Relaxed structures from a DFT study of interstitial Se inside the layer in free-standing monolayer 1T-PtSe2

They can include metastable forms and reference structures, such as a clean host or a free molecule. Learned potentials proposed many of the starting structures, and made any amorphous part.

A slab (Pt25Se51, charge -2), relaxed in r2SCAN+rVV10:
76
Lattice="18.4222 0 0 -9.2111 15.9541 0 0 0 19" pbc="T T F"
Se 0.001 0 7.976
Se 2.222 1.29 8.008
Se 16.2 1.284 8.008
Se 9.206 13.384 8.008
Se 5.587 1.111 8.212
Se 12.836 1.111 8.211
Se 0 4.27 8.232
Se 3.755 4.287 8.212
Se 14.668 4.285 8.212
Se 7.377 10.561 8.212
Se 11.043 10.562 8.213
Se -5.518 13.823 8.229
Se 5.515 13.821 8.231
Se 9.211 1.081 8.267
Se 7.387 4.267 8.275
Se 11.035 4.266 8.275
Se -1.851 7.447 8.258
Se 1.85 7.447 8.259
Se 5.54 7.439 8.268
Se 9.211 7.425 8.275
Se 12.882 7.439 8.268
Se -3.69 10.631 8.257
Se -0.001 10.638 8.251
Se 3.688 10.631 8.259
Se -1.839 13.836 8.257
Se 1.838 13.835 8.258
Pt 3.713 0.004 9.526
Pt 14.707 0.001 9.529
Pt -1.857 3.218 9.529
Pt 1.858 3.221 9.53
Pt 7.351 12.736 9.53
Pt 11.066 12.738 9.527
Pt 7.369 0.002 9.587
Pt 11.053 0.001 9.587
Pt 5.539 3.2 9.579
Pt 9.211 3.194 9.607
Pt 12.883 3.199 9.579
Pt -3.685 6.384 9.587
Pt -0.001 6.384 9.576
Pt 3.684 6.384 9.588
Pt 7.37 6.382 9.607
Pt 11.052 6.382 9.607
Pt -5.527 9.573 9.587
Pt -1.844 9.574 9.58
Pt 1.842 9.574 9.581
Pt 5.525 9.573 9.588
Pt 9.21 9.559 9.579
Pt -3.686 12.765 9.574
Pt -0.001 12.766 9.58
Pt 3.683 12.764 9.575
Se 3.671 2.122 10.865
Se 7.36 2.119 10.921
Se 11.062 2.118 10.921
Se 14.751 2.121 10.865
Se -1.837 5.315 10.897
Se 1.836 5.318 10.899
Se 5.513 5.317 10.922
Se 9.211 5.319 10.94
Se 12.908 5.317 10.922
Se -3.671 8.519 10.925
Se -0.001 8.517 10.907
Se 3.669 8.519 10.926
Se 7.364 8.522 10.922
Se 11.057 8.522 10.922
Se -5.529 11.709 10.896
Se -1.839 11.699 10.906
Se 1.836 11.699 10.907
Se 5.524 11.707 10.899
Se 9.21 11.715 10.865
Se -3.693 14.889 10.896
Se -0.001 14.876 10.925
Se 3.69 14.889 10.897
Pt 18.417 0.003 10.983
Se 0 2.349 11.024
Se -7.183 14.785 11.018
Se 7.177 14.781 11.024

A slab (Pt25Se51, charge -2), relaxed in r2SCAN+rVV10:
76
Lattice="18.4222 0 0 -9.2111 15.9541 0 0 0 19" pbc="T T F"
Se 16.578 2.32 7.454
Se 16.582 0.142 8.155
Se 0.132 4.526 8.539
Se 14.609 4.526 8.539
Se 1.888 1.055 8.568
Se 12.855 1.054 8.569
Se 5.527 1.079 8.687
Se 9.215 1.079 8.686
Se 3.72 4.311 8.686
Se 7.371 4.299 8.698
Se 11.02 4.311 8.686
Se 5.479 13.626 8.708
Se 9.262 13.626 8.708
Se -1.841 7.55 8.839
Se 1.853 7.517 8.814
Se 5.524 7.464 8.787
Se 9.216 7.464 8.787
Se 12.888 7.517 8.814
Se 3.665 10.594 8.843
Se 7.37 10.56 8.818
Se 11.076 10.594 8.842
Se -5.515 13.784 8.79
Se -1.841 13.817 8.801
Se 1.834 13.784 8.79
Se -0.004 10.65 8.885
Se -3.677 10.65 8.886
Pt -1.841 3.435 9.633
Pt 5.56 15.855 9.823
Pt 9.181 15.855 9.823
Pt 1.819 3.219 9.874
Pt 12.921 3.219 9.874
Pt 3.683 0.021 9.999
Pt 11.059 0.021 9.999
Pt 5.533 3.2 10.021
Pt 9.208 3.2 10.021
Pt 7.371 0.015 10.058
Pt -3.691 6.446 10.107
Pt 0.009 6.446 10.107
Pt 3.682 6.391 10.094
Pt 7.37 6.373 10.089
Pt 11.058 6.391 10.094
Pt 3.671 12.731 10.144
Pt 7.37 12.7 10.077
Pt 11.07 12.73 10.144
Pt 5.519 9.549 10.16
Pt 9.221 9.55 10.16
Pt -5.523 9.588 10.203
Pt -1.841 9.616 10.223
Pt 1.841 9.588 10.203
Pt -3.675 12.789 10.164
Pt -0.006 12.788 10.164
Se -0.134 2.119 10.95
Se 14.874 2.118 10.951
Se 3.61 2.153 11.273
Se 11.131 2.153 11.273
Se -1.841 5.261 11.347
Se 1.82 5.266 11.349
Se 12.92 5.266 11.349
Se 7.371 14.864 11.296
Se -7.396 14.966 11.317
Se 3.715 14.966 11.318
Se 7.371 2.141 11.351
Se 5.527 5.295 11.388
Se 9.214 5.295 11.388
Se -3.724 14.954 11.409
Se 0.043 14.954 11.409
Se -3.683 8.525 11.546
Se 0.002 8.525 11.546
Se 3.684 8.495 11.497
Se 7.37 8.46 11.476
Se 11.056 8.495 11.497
Se -5.516 11.731 11.525
Se 1.834 11.731 11.525
Se 5.517 11.685 11.478
Se 9.224 11.685 11.478
Se -1.841 11.757 11.534

A slab (Pt25Se51, charge -2), relaxed in HSE06:
76
Lattice="18.4601 0 0 -9.23 15.9869 0 0 0 19" pbc="T T F"
Se 0.001 0 7.976
Se 2.217 1.282 8.023
Se 16.241 1.283 8.023
Se 9.231 13.423 8.022
Se 5.597 1.111 8.238
Se 12.864 1.111 8.239
Se 3.76 4.292 8.238
Se 14.701 4.292 8.24
Se 7.394 10.584 8.239
Se 11.067 10.585 8.24
Se 9.23 1.082 8.296
Se 0 4.281 8.26
Se 7.403 4.274 8.306
Se 11.058 4.274 8.307
Se 9.231 7.439 8.306
Se -1.853 7.461 8.287
Se 1.853 7.461 8.286
Se 5.552 7.453 8.296
Se 12.909 7.453 8.297
Se -3.695 10.652 8.286
Se 0 10.658 8.28
Se 3.696 10.652 8.286
Se -5.523 13.847 8.259
Se 5.524 13.847 8.259
Se -1.842 13.862 8.286
Se 1.842 13.862 8.286
Pt 3.719 0 9.53
Pt 14.741 0 9.531
Pt -1.859 3.223 9.532
Pt 1.859 3.223 9.531
Pt -7.369 12.766 9.531
Pt 7.37 12.765 9.531
Pt 7.384 0.001 9.592
Pt 11.077 0.001 9.592
Pt 5.549 3.204 9.584
Pt 9.23 3.199 9.615
Pt 12.912 3.204 9.585
Pt -3.692 6.395 9.593
Pt 0 6.395 9.582
Pt 3.692 6.395 9.592
Pt 7.385 6.394 9.615
Pt 11.075 6.394 9.616
Pt -5.538 9.592 9.593
Pt -1.846 9.593 9.588
Pt 1.847 9.592 9.587
Pt 5.539 9.592 9.592
Pt 9.23 9.58 9.585
Pt -3.692 12.79 9.581
Pt 0 12.79 9.587
Pt 3.693 12.79 9.581
Se 3.675 2.122 10.841
Se 14.786 2.122 10.842
Se 9.23 11.743 10.842
Se 7.375 2.121 10.905
Se 11.085 2.121 10.906
Se -1.838 5.321 10.88
Se 1.839 5.321 10.879
Se 5.524 5.327 10.905
Se 9.23 5.329 10.926
Se 12.936 5.327 10.906
Se -3.678 8.535 10.909
Se 0.001 8.532 10.892
Se 3.679 8.534 10.907
Se 7.38 8.54 10.905
Se 11.081 8.54 10.906
Se -5.541 11.735 10.88
Se -1.842 11.722 10.892
Se 1.842 11.722 10.891
Se 5.542 11.735 10.879
Se -3.704 14.92 10.878
Se 0 14.906 10.907
Se 3.704 14.919 10.879
Pt -0.002 0.001 11.024
Se 0 2.352 11.009
Se -7.195 14.812 11.006
Se 7.193 14.811 11.009

A slab (Pt25Se51), relaxed in r2SCAN+rVV10:
76
Lattice="18.4222 0 0 -9.2111 15.9541 0 0 0 19" pbc="T T F"
Se 17.665 0.436 7.471
Se 15.791 1.52 8.176
Se 2.112 1.029 8.576
Se -0.011 4.279 8.57
Se 9.377 13.611 8.576
Se 5.501 13.826 8.57
Se 12.705 1.113 8.678
Se 3.743 4.261 8.687
Se 14.601 4.397 8.678
Se 5.537 7.44 8.732
Se 1.847 7.452 8.698
Se 3.682 10.63 8.697
Se 7.393 10.584 8.687
Se 5.587 1.032 8.813
Se 9.182 1.057 8.832
Se 7.374 4.249 8.784
Se 10.98 4.298 8.778
Se 9.219 7.445 8.784
Se -1.875 7.47 8.763
Se 12.887 7.475 8.833
Se -0.008 10.641 8.78
Se 11.112 10.601 8.814
Se -5.45 13.783 8.84
Se 1.805 13.844 8.763
Se -3.672 10.633 8.857
Se -1.833 13.819 8.857
Pt -9.021 15.845 9.67
Pt 14.658 0.054 9.835
Pt 16.494 3.235 9.835
Pt 1.847 3.164 9.89
Pt 7.395 12.773 9.89
Pt 12.834 3.227 10.039
Pt 0.003 6.363 9.996
Pt 3.685 6.374 10.029
Pt 5.534 9.578 10.028
Pt 3.703 12.771 9.996
Pt 5.527 3.188 10.087
Pt 9.188 3.198 10.134
Pt -3.692 6.404 10.124
Pt 7.361 6.387 10.088
Pt 11.036 6.399 10.134
Pt -1.82 9.562 10.137
Pt 1.859 9.564 10.051
Pt 9.214 9.575 10.087
Pt -7.319 12.722 10.119
Pt 0.021 12.75 10.137
Pt -5.465 15.932 10.118
Pt 1.82 15.95 10.124
Pt -5.508 9.568 10.183
Pt -3.646 12.742 10.198
Pt -1.828 15.941 10.183
Se -0.073 2.011 10.982
Se 7.433 15.013 10.983
Se 14.723 2.136 11.239
Se 3.632 2.15 11.348
Se -1.796 5.251 11.328
Se 1.822 5.25 11.281
Se 9.166 11.736 11.349
Se 5.576 11.753 11.281
Se 3.766 14.885 11.328
Se 11.055 2.138 11.435
Se 5.502 5.326 11.391
Se 9.185 5.334 11.447
Se 12.887 5.313 11.435
Se 0.044 8.457 11.389
Se 3.697 8.502 11.36
Se 7.35 8.528 11.391
Se 1.91 11.689 11.388
Se -7.407 14.913 11.372
Se 7.349 2.139 11.472
Se -3.644 8.504 11.5
Se 11.033 8.521 11.472
Se -5.495 11.687 11.529
Se -1.787 11.669 11.497
Se -3.657 14.87 11.529
Se 0.025 14.859 11.499

A slab (Pt25Se51), relaxed in HSE06:
76
Lattice="18.4601 0 0 -9.23 15.9869 0 0 0 19" pbc="T T F"
Se 17.693 0.442 7.491
Se 15.825 1.522 8.204
Se 2.104 1.031 8.606
Se -0.012 4.29 8.602
Se 9.39 13.65 8.607
Se 5.509 13.853 8.602
Se 12.739 1.112 8.703
Se 3.749 4.27 8.714
Se 14.637 4.4 8.703
Se 1.85 7.469 8.726
Se 7.407 10.605 8.714
Se 3.688 10.651 8.726
Se 5.594 1.036 8.838
Se 7.389 4.258 8.809
Se 11.005 4.305 8.802
Se -1.879 7.486 8.791
Se 5.548 7.455 8.758
Se 9.237 7.46 8.81
Se 11.131 10.625 8.838
Se -0.01 10.664 8.809
Se 1.808 13.871 8.791
Se 9.202 1.06 8.856
Se 12.914 7.488 8.857
Se -3.682 10.656 8.884
Se -5.465 13.814 8.865
Se -1.839 13.848 8.883
Pt -9.044 15.88 9.68
Pt 14.686 0.052 9.842
Pt 16.528 3.243 9.842
Pt 1.85 3.173 9.898
Pt 7.408 12.798 9.898
Pt 12.863 3.232 10.041
Pt 0.002 6.379 10.004
Pt 3.692 6.388 10.034
Pt 5.545 9.597 10.034
Pt 3.708 12.796 10.003
Pt 5.538 3.196 10.091
Pt 9.208 3.205 10.136
Pt -3.7 6.417 10.127
Pt 7.376 6.4 10.092
Pt 11.059 6.411 10.136
Pt -1.826 9.583 10.143
Pt 1.86 9.584 10.058
Pt 9.232 9.594 10.091
Pt -7.337 12.75 10.122
Pt 0.018 12.778 10.143
Pt -5.48 15.967 10.122
Pt 1.824 15.984 10.127
Pt -5.521 9.588 10.186
Pt -3.657 12.77 10.203
Pt -1.833 15.975 10.185
Se -0.072 2.02 10.973
Se 7.445 15.04 10.973
Se 14.755 2.14 11.224
Se 3.639 2.155 11.331
Se -1.802 5.264 11.313
Se 1.826 5.263 11.266
Se 3.704 8.52 11.344
Se 5.585 11.774 11.266
Se 9.184 11.759 11.332
Se 3.771 14.917 11.313
Se 11.079 2.143 11.415
Se 5.513 5.337 11.373
Se 9.205 5.344 11.428
Se 12.914 5.322 11.415
Se 0.042 8.476 11.374
Se 7.365 8.544 11.373
Se 1.911 11.714 11.374
Se -7.42 14.942 11.357
Se 7.364 2.145 11.452
Se -3.655 8.522 11.481
Se 11.055 8.538 11.452
Se -5.509 11.711 11.509
Se -1.794 11.695 11.48
Se -3.666 14.904 11.509
Se 0.023 14.893 11.48

A slab (Pt25Se51, charge +2), relaxed in HSE06:
76
Lattice="18.4601 0 0 -9.23 15.9869 0 0 0 19" pbc="T T F"
Se 16.26 1.399 7.909
Se 9.341 13.383 7.908
Se 1.953 1.127 8.04
Se 14.711 4.307 8.13
Se 11.086 10.586 8.129
Se 9.219 1.03 8.243
Se 12.92 1.068 8.187
Se 7.33 4.232 8.221
Se 11.032 4.246 8.167
Se -0.014 4.314 8.22
Se 9.193 7.43 8.167
Se -1.823 7.49 8.238
Se 5.501 7.469 8.243
Se 12.915 7.456 8.163
Se -3.655 10.663 8.238
Se 3.708 10.682 8.247
Se 7.385 10.655 8.186
Se -5.501 13.818 8.219
Se 1.875 13.857 8.247
Se 5.595 13.888 8.175
Se 5.488 1.032 8.26
Se 3.637 4.236 8.26
Se 1.843 7.484 8.263
Se 0.027 10.673 8.273
Se -1.827 13.841 8.262
Se 9.147 15.938 8.556
Pt 11.101 0.008 9.537
Pt 14.822 0.067 9.456
Pt 9.204 3.185 9.508
Pt 12.891 3.217 9.464
Pt 16.539 3.294 9.47
Pt -3.706 6.418 9.493
Pt 7.361 6.378 9.508
Pt 11.055 6.382 9.462
Pt -5.524 9.568 9.493
Pt 5.557 9.61 9.537
Pt 9.232 9.556 9.463
Pt 11.122 12.676 9.469
Pt 3.75 12.823 9.525
Pt 7.469 12.803 9.455
Pt 1.784 3.193 9.557
Pt 5.501 3.176 9.552
Pt -0.003 6.422 9.562
Pt 3.676 6.391 9.559
Pt -1.827 9.603 9.56
Pt 1.873 9.614 9.567
Pt -3.67 12.774 9.561
Pt 0.032 12.802 9.567
Pt -5.572 15.935 9.556
Pt -1.857 15.975 9.559
Se 7.367 2.135 10.844
Se 11.075 2.158 10.808
Se 14.74 2.184 10.79
Se 5.533 5.312 10.844
Se 9.219 5.323 10.788
Se 12.897 5.336 10.771
Se -1.886 5.365 10.833
Se -3.702 8.521 10.821
Se 3.726 8.528 10.85
Se 7.407 8.513 10.808
Se 11.069 8.501 10.77
Se -5.527 11.672 10.832
Se 9.261 11.674 10.789
Se 5.63 11.787 10.812
Se 0.019 14.95 10.85
Se 3.792 14.969 10.812
Pt 0.251 0.145 10.856
Se 3.641 2.102 10.862
Se 1.827 5.293 10.852
Se 0.02 8.544 10.874
Se -1.821 11.732 10.874
Se 1.912 11.762 10.855
Se -3.733 14.922 10.851
Se 7.361 14.908 10.876
Se -0.17 2.486 11.092
Se -7.162 14.597 11.09

A slab (Pt25Se51, charge +1, net moment 1 μB), relaxed in HSE06:
76
Lattice="18.4601 0 0 -9.23 15.9869 0 0 0 19" pbc="T T F"
Se 16.29 1.346 7.949
Se 9.31 13.435 7.95
Se 2.023 1.168 8.03
Se 14.72 4.295 8.136
Se 11.079 10.6 8.137
Se 9.22 1.045 8.202
Se 5.515 1.053 8.204
Se 12.912 1.075 8.166
Se 3.669 4.25 8.204
Se 7.35 4.244 8.191
Se -0.018 4.301 8.199
Se 11.042 4.254 8.159
Se 9.205 7.436 8.159
Se -1.836 7.48 8.211
Se 1.84 7.476 8.222
Se 5.515 7.462 8.202
Se 12.911 7.454 8.156
Se 7.387 10.645 8.166
Se -3.67 10.657 8.211
Se 0.014 10.666 8.23
Se 3.699 10.671 8.211
Se -5.514 13.82 8.199
Se -1.836 13.842 8.222
Se 1.861 13.854 8.211
Se 5.569 13.873 8.172
Se 9.208 15.974 8.686
Pt 11.086 0.003 9.503
Pt 14.781 0.043 9.457
Pt 1.813 3.209 9.511
Pt 5.516 3.185 9.509
Pt 9.21 3.189 9.485
Pt 12.895 3.211 9.46
Pt 16.55 3.275 9.472
Pt -0.005 6.416 9.527
Pt 3.681 6.394 9.515
Pt 7.367 6.382 9.485
Pt 11.059 6.385 9.46
Pt 14.754 6.412 9.482
Pt -1.835 9.598 9.526
Pt 1.86 9.605 9.526
Pt 5.546 9.599 9.503
Pt 9.228 9.562 9.461
Pt 12.93 9.571 9.482
Pt 11.111 12.695 9.473
Pt -3.677 12.775 9.527
Pt 0.018 12.796 9.526
Pt 3.724 12.808 9.501
Pt 7.428 12.78 9.457
Pt -5.545 15.952 9.512
Pt -1.853 15.978 9.515
Se 3.66 2.113 10.817
Se 7.37 2.131 10.807
Se 11.07 2.146 10.786
Se 14.737 2.167 10.781
Se 1.836 5.31 10.813
Se 5.531 5.317 10.807
Se 9.219 5.323 10.777
Se 12.902 5.334 10.767
Se -1.878 5.363 10.815
Se -3.699 8.523 10.804
Se 0.012 8.539 10.836
Se 3.71 8.525 10.814
Se 7.393 8.514 10.787
Se 11.07 8.506 10.768
Se -5.525 11.679 10.815
Se -1.829 11.728 10.836
Se 1.884 11.746 10.821
Se 9.245 11.68 10.782
Se 5.591 11.756 10.79
Se -3.714 14.922 10.813
Se 0.008 14.938 10.814
Se 3.746 14.95 10.79
Se 7.252 14.845 10.916
Pt 0.206 0.119 10.979
Se -0.105 2.499 11.05
Se -7.119 14.647 11.051

A slab (Pt25Se51, charge +1, net moment 1 μB), relaxed in HSE06:
76
Lattice="18.4601 0 0 -9.23 15.9869 0 0 0 19" pbc="T T F"
Se 1.864 1.042 7.108
Se 5.558 1.047 7.069
Se 9.257 1.047 7.068
Se 12.955 1.036 7.112
Se 16.636 1.043 7.141
Se 0.011 4.244 7.109
Se 3.708 4.249 7.069
Se 11.108 4.247 7.07
Se 14.804 4.242 7.109
Se 7.408 4.251 7.052
Se -1.824 7.445 7.108
Se 1.858 7.45 7.091
Se 5.559 7.456 7.067
Se 9.255 7.457 7.068
Se 12.955 7.45 7.092
Se -3.667 10.64 7.109
Se 0.018 10.64 7.108
Se 3.705 10.654 7.103
Se 7.404 10.674 7.117
Se 11.105 10.657 7.105
Se -5.519 13.831 7.107
Se -1.824 13.829 7.092
Se 1.869 13.83 7.105
Se 5.554 13.833 7.135
Se 9.253 13.836 7.138
Pt -1.822 3.184 8.433
Pt 1.879 3.189 8.393
Pt 5.565 3.186 8.363
Pt 9.25 3.185 8.364
Pt 12.937 3.184 8.394
Pt -3.67 6.379 8.406
Pt 0.023 6.38 8.406
Pt 3.716 6.382 8.376
Pt 7.407 6.38 8.363
Pt 11.098 6.381 8.376
Pt -5.514 9.576 8.405
Pt -1.825 9.575 8.413
Pt 1.865 9.575 8.405
Pt 5.559 9.573 8.388
Pt 9.251 9.575 8.389
Pt -7.352 12.774 8.43
Pt -3.666 12.773 8.406
Pt 0.017 12.772 8.406
Pt 3.702 12.77 8.428
Pt -5.499 15.976 8.393
Pt -1.823 15.973 8.376
Pt 1.854 15.974 8.391
Pt 0.067 0.002 8.451
Pt 7.402 12.741 8.451
Pt 5.519 15.982 8.452
Se 0.051 2.138 9.731
Se 3.736 2.127 9.688
Se 7.408 2.125 9.668
Se 11.079 2.125 9.689
Se 14.767 2.134 9.732
Se -1.823 5.319 9.718
Se 1.884 5.314 9.69
Se 5.568 5.313 9.667
Se 9.246 5.313 9.667
Se 12.93 5.311 9.689
Se -3.675 8.507 9.711
Se 0.026 8.507 9.711
Se 3.725 8.504 9.686
Se 7.405 8.497 9.688
Se 11.086 8.504 9.686
Se -5.507 11.705 9.719
Se -1.824 11.71 9.712
Se 1.857 11.703 9.718
Se 5.546 11.684 9.733
Se 9.262 11.686 9.733
Se -7.324 14.915 9.733
Se -3.66 14.917 9.692
Se 0.015 14.916 9.691
Se 3.679 14.91 9.733
Se 7.419 14.954 9.693
Se 7.411 14.847 11.948

A slab (Pt25Se51, net moment 2 μB), relaxed in HSE06:
76
Lattice="18.4601 0 0 -9.23 15.9869 0 0 0 19" pbc="T T F"
Se 16.227 1.326 8.013
Se 9.266 13.397 8.021
Se 2.208 1.269 8.059
Se 0.022 0.014 8.182
Se 12.879 1.073 8.246
Se -0.004 4.311 8.236
Se 11.028 4.253 8.249
Se 14.683 4.31 8.182
Se 12.895 7.446 8.218
Se 11.074 10.565 8.187
Se -5.497 13.827 8.243
Se 5.563 1.071 8.289
Se 9.222 1.054 8.299
Se 3.709 4.281 8.288
Se 7.362 4.252 8.296
Se 9.197 7.428 8.251
Se -1.845 7.48 8.256
Se 1.855 7.478 8.295
Se 5.523 7.462 8.301
Se 7.37 10.622 8.251
Se -3.675 10.65 8.259
Se 0.016 10.667 8.29
Se 3.698 10.665 8.301
Se -1.827 13.854 8.297
Se 1.854 13.857 8.301
Se 5.543 13.858 8.26
Pt 14.753 0.029 9.531
Pt 12.889 3.211 9.535
Pt 16.542 3.285 9.489
Pt 11.056 6.385 9.544
Pt 14.746 6.414 9.534
Pt 9.225 9.559 9.539
Pt 12.928 9.564 9.536
Pt 11.118 12.685 9.498
Pt 7.402 12.768 9.535
Pt 11.079 0 9.6
Pt 1.836 3.234 9.562
Pt 5.529 3.192 9.606
Pt 9.213 3.19 9.59
Pt -0.008 6.417 9.573
Pt 3.684 6.403 9.61
Pt 7.369 6.385 9.591
Pt -1.839 9.595 9.577
Pt 1.854 9.603 9.603
Pt 5.539 9.597 9.602
Pt -3.675 12.77 9.579
Pt 0.014 12.79 9.604
Pt 3.709 12.8 9.593
Pt -5.507 15.959 9.567
Pt -1.842 15.976 9.611
Pt 0.18 0.096 10.657
Se 14.749 2.171 10.825
Se 12.91 5.338 10.838
Se -1.879 5.365 10.85
Se 11.078 8.512 10.84
Se 9.254 11.69 10.831
Se 3.661 2.115 10.884
Se 7.375 2.125 10.911
Se 11.076 2.142 10.882
Se 1.819 5.334 10.891
Se 5.527 5.325 10.911
Se 9.226 5.327 10.881
Se -3.692 8.526 10.867
Se -0.003 8.535 10.893
Se 3.69 8.536 10.918
Se 7.392 8.523 10.884
Se -5.521 11.675 10.855
Se -1.837 11.715 10.896
Se 1.865 11.734 10.906
Se 5.569 11.75 10.888
Se -3.696 14.896 10.896
Se 0.008 14.914 10.919
Se 3.728 14.936 10.888
Se 7.278 14.866 10.917
Se -0.12 2.459 10.968
Se -7.145 14.65 10.987

A slab (Pt25Se51), relaxed in HSE06:
76
Lattice="18.4601 0 0 -9.23 15.9869 0 0 0 19" pbc="T T F"
Se 2.204 1.273 8.018
Se 16.257 1.275 8.016
Se 9.233 13.442 8.016
Se 5.574 1.091 8.191
Se 9.232 1.07 8.216
Se 12.889 1.091 8.191
Se 0.002 4.282 8.213
Se 3.732 4.282 8.191
Se 7.397 4.27 8.212
Se 11.068 4.27 8.212
Se 14.732 4.282 8.191
Se 9.232 7.45 8.212
Se -1.843 7.468 8.233
Se 1.848 7.467 8.233
Se 5.543 7.46 8.216
Se 12.921 7.46 8.216
Se 7.39 10.617 8.191
Se 11.074 10.618 8.191
Se -3.684 10.657 8.233
Se 0.002 10.659 8.238
Se 3.689 10.657 8.233
Se -5.521 13.848 8.213
Se 5.525 13.848 8.212
Se -1.839 13.853 8.233
Se 1.843 13.853 8.233
Se 0.001 0 8.696
Pt 3.742 0.013 9.498
Pt 7.393 0.001 9.528
Pt 11.071 0.001 9.528
Pt 14.722 0.013 9.497
Pt 1.882 3.234 9.498
Pt 5.557 3.208 9.513
Pt 9.232 3.201 9.52
Pt 12.907 3.208 9.513
Pt 16.582 3.235 9.498
Pt -3.692 6.402 9.528
Pt 0.002 6.402 9.535
Pt 3.697 6.402 9.528
Pt 7.388 6.395 9.52
Pt 11.077 6.395 9.52
Pt -5.532 9.588 9.528
Pt -1.843 9.594 9.54
Pt 1.847 9.594 9.54
Pt 5.536 9.588 9.528
Pt 9.232 9.574 9.512
Pt 7.372 12.743 9.497
Pt 11.093 12.743 9.498
Pt -3.684 12.788 9.535
Pt 0.002 12.79 9.54
Pt 3.689 12.788 9.534
Se 3.71 2.142 10.815
Se 7.389 2.135 10.825
Se 11.075 2.135 10.825
Se 14.754 2.142 10.815
Se -1.847 5.333 10.832
Se 1.852 5.332 10.831
Se 5.544 5.332 10.825
Se 9.232 5.33 10.827
Se 12.921 5.332 10.825
Se -3.69 8.528 10.84
Se 0.002 8.527 10.844
Se 3.694 8.527 10.84
Se 7.387 8.524 10.825
Se 11.078 8.524 10.825
Se -5.536 11.721 10.832
Se -1.844 11.725 10.844
Se 1.849 11.725 10.844
Se 5.541 11.721 10.831
Se 9.232 11.707 10.814
Se -3.687 14.925 10.831
Se 0.002 14.923 10.84
Se 3.691 14.924 10.831
Pt 0.002 0.001 10.953
Se 0.002 2.428 10.984
Se -7.127 14.775 10.983
Se 7.131 14.775 10.981

A slab (Pt25Se51, charge +1, net moment 1 μB), relaxed in HSE06:
76
Lattice="18.4601 0 0 -9.23 15.9869 0 0 0 19" pbc="T T F"
Se 9.31 13.427 7.948
Se 2.019 1.169 8.031
Se 16.294 1.346 7.953
Se 14.72 4.295 8.138
Se 11.08 10.599 8.138
Se 9.22 1.046 8.2
Se 5.514 1.053 8.202
Se 12.913 1.075 8.165
Se 3.669 4.25 8.203
Se 7.35 4.243 8.19
Se -0.019 4.303 8.2
Se 11.043 4.254 8.159
Se 9.205 7.435 8.159
Se -1.836 7.48 8.212
Se 1.839 7.476 8.221
Se 5.515 7.462 8.201
Se 12.911 7.454 8.158
Se 7.387 10.643 8.165
Se -3.671 10.657 8.212
Se 0.013 10.666 8.228
Se 3.698 10.671 8.209
Se -5.515 13.82 8.199
Se -1.837 13.842 8.22
Se 1.86 13.855 8.208
Se 5.57 13.873 8.169
Se 9.205 15.974 8.688
Pt 11.086 0.004 9.501
Pt 14.782 0.042 9.455
Pt 1.813 3.21 9.512
Pt 5.515 3.184 9.508
Pt 9.21 3.189 9.485
Pt 12.895 3.211 9.461
Pt 16.551 3.276 9.474
Pt -0.005 6.416 9.528
Pt 3.681 6.394 9.514
Pt 7.367 6.381 9.485
Pt 11.059 6.384 9.461
Pt 14.754 6.412 9.483
Pt -1.836 9.599 9.526
Pt 1.86 9.605 9.525
Pt 5.546 9.599 9.502
Pt 9.228 9.561 9.46
Pt 12.93 9.571 9.483
Pt 11.111 12.694 9.473
Pt -3.677 12.775 9.526
Pt 0.018 12.796 9.524
Pt 3.724 12.808 9.498
Pt 7.427 12.778 9.455
Pt -5.546 15.952 9.51
Pt -1.853 15.978 9.513
Se 3.659 2.113 10.817
Se 7.37 2.131 10.805
Se 11.069 2.145 10.786
Se 14.737 2.166 10.782
Se 1.837 5.311 10.813
Se 5.53 5.317 10.806
Se 9.219 5.322 10.777
Se 12.901 5.333 10.769
Se -1.878 5.363 10.816
Se -3.698 8.523 10.805
Se 0.012 8.54 10.836
Se 3.71 8.525 10.813
Se 7.393 8.513 10.786
Se 11.069 8.506 10.768
Se -5.524 11.679 10.816
Se -1.829 11.729 10.835
Se 1.884 11.747 10.818
Se 9.244 11.679 10.781
Se 5.589 11.756 10.789
Se -3.714 14.923 10.811
Se 0.008 14.938 10.812
Se 3.747 14.95 10.787
Se 7.254 14.844 10.913
Pt 0.208 0.121 10.977
Se -7.119 14.647 11.05
Se -0.103 2.5 11.052
